Relaxed point defects in LuAlB2O6 (R-3)

Each is one defect in a periodic cell, named by the atoms that it adds and removes. Nearby atoms may have rearranged, and its site needn't be the most stable one. Unless it was free, the lattice is the bulk crystal's, which may come from another functional.

One O vacancy (Al13B26Lu13O77), relaxed in r2SCAN:
129
Lattice="-7.0083 6.7437 -5.0136 -9.3444 -2.6975 5.0136 2.3361 9.4412 5.0136" pbc="T T T"
Al -9.351 5.425 -2.504
Al -4.699 5.411 -2.499
Al -6.994 9.388 -2.511
O -3.313 2.563 -1.372
B -4.682 2.707 -1.414
O -9.88 3.981 -1.356
O -5.248 3.965 -1.367
O -12.494 5.635 -1.373
O -3.175 5.647 -1.353
O -7.849 5.777 -1.377
O -10.33 6.632 -1.378
O -5.689 6.66 -1.389
B -11.699 6.76 -1.419
B -7.056 6.933 -1.436
O -5.479 9.652 -1.375
B -4.675 10.775 -1.423
O -5.24 12.03 -1.38
O -7.974 10.543 -1.328
Lu -11.682 4.045 0.002
Lu -7.038 4.127 -0.021
Lu -2.342 4.051 0.008
Lu -9.228 8.054 -0.037
Lu -4.677 8.069 0.001
Lu -7.014 12.129 0.008
O -6.222 2.489 1.349
O -15.376 5.547 1.333
O -11.074 8.18 1.34
O -1.798 0.098 1.352
B -7.02 1.369 1.404
B -2.354 1.352 1.41
O -8.391 1.494 1.382
O -3.719 1.504 1.362
O -10.888 2.462 1.391
O -1.532 2.456 1.399
O -13.458 4.139 1.382
O -8.793 4.131 1.386
O -4.111 4.137 1.392
B -14.008 5.398 1.405
B -9.353 5.384 1.436
B -4.669 5.392 1.435
O -10.717 5.529 1.387
O -6.035 5.547 1.384
O -1.364 5.522 1.399
O -13.2 6.51 1.37
O -8.537 6.492 1.397
O -3.857 6.501 1.398
O -6.47 8.184 1.371
O -1.781 8.174 1.386
B -11.651 9.429 1.397
B -7.014 9.448 1.43
B -2.342 9.432 1.422
O -8.381 9.591 1.387
O -3.709 9.58 1.377
O -10.866 10.561 1.379
O -6.201 10.555 1.389
O -8.781 12.243 1.391
O -4.122 12.232 1.37
B -4.68 13.489 1.42
O -6.049 13.637 1.388
O -3.874 14.603 1.38
Al -9.353 2.693 2.513
Al -4.693 2.696 2.502
Al -7.01 6.742 2.522
Al -2.332 6.728 2.521
Al -11.671 6.752 2.496
Al -9.347 10.796 2.512
Al -4.67 10.792 2.511
O -10.163 -1.113 3.64
O -7.985 -0.144 3.63
B -9.351 -0.002 3.597
O -9.91 1.255 3.649
O -5.272 1.261 3.614
O -7.823 2.936 3.641
O -3.155 2.891 3.646
O -10.327 3.892 3.65
O -5.645 3.908 3.637
B -7.013 4.048 3.599
B -2.335 3.992 3.616
B -11.693 4.052 3.604
O -12.239 5.313 3.64
O -7.574 5.304 3.645
O -10.152 6.984 3.639
O -5.483 6.976 3.64
O -0.807 6.97 3.645
O -12.65 7.948 3.624
O -3.306 7.931 3.649
O 1.367 7.938 3.631
O -7.975 7.954 3.64
B -9.344 8.096 3.597
B -4.673 8.087 3.601
B -0.001 8.085 3.595
O -5.23 9.346 3.64
O -0.562 9.341 3.635
O -9.902 9.354 3.643
O -12.492 11.024 3.641
O -7.815 11.049 3.647
O -3.144 11.028 3.627
O -10.317 11.997 3.642
O -5.631 12.009 3.642
B -11.685 12.139 3.596
B -6.998 12.157 3.605
O -12.245 13.395 3.634
O -2.863 5.263 3.657
Lu -7.021 1.35 5.013
Lu -9.353 5.39 5.02
Lu -4.664 5.391 5.019
Lu -11.683 9.435 5.015
Lu -7.014 9.449 5.02
Lu -2.347 9.445 5.011
Lu 2.328 9.431 5.006
O -8.787 1.422 6.409
B -9.34 2.68 6.445
O -6.017 2.823 6.385
O -8.529 3.791 6.386
O -6.448 5.481 6.387
B -7.009 6.738 6.43
B -2.337 6.754 6.44
O -8.378 6.883 6.391
O -3.705 6.894 6.392
O -10.875 7.847 6.39
O -6.203 7.853 6.386
O -1.533 7.869 6.399
O -8.798 9.534 6.393
O -4.122 9.55 6.381
B -9.361 10.791 6.442
O -10.729 10.935 6.401
Al -7 4.032 7.515
Al -9.352 8.09 7.522
Al -4.677 8.101 7.518
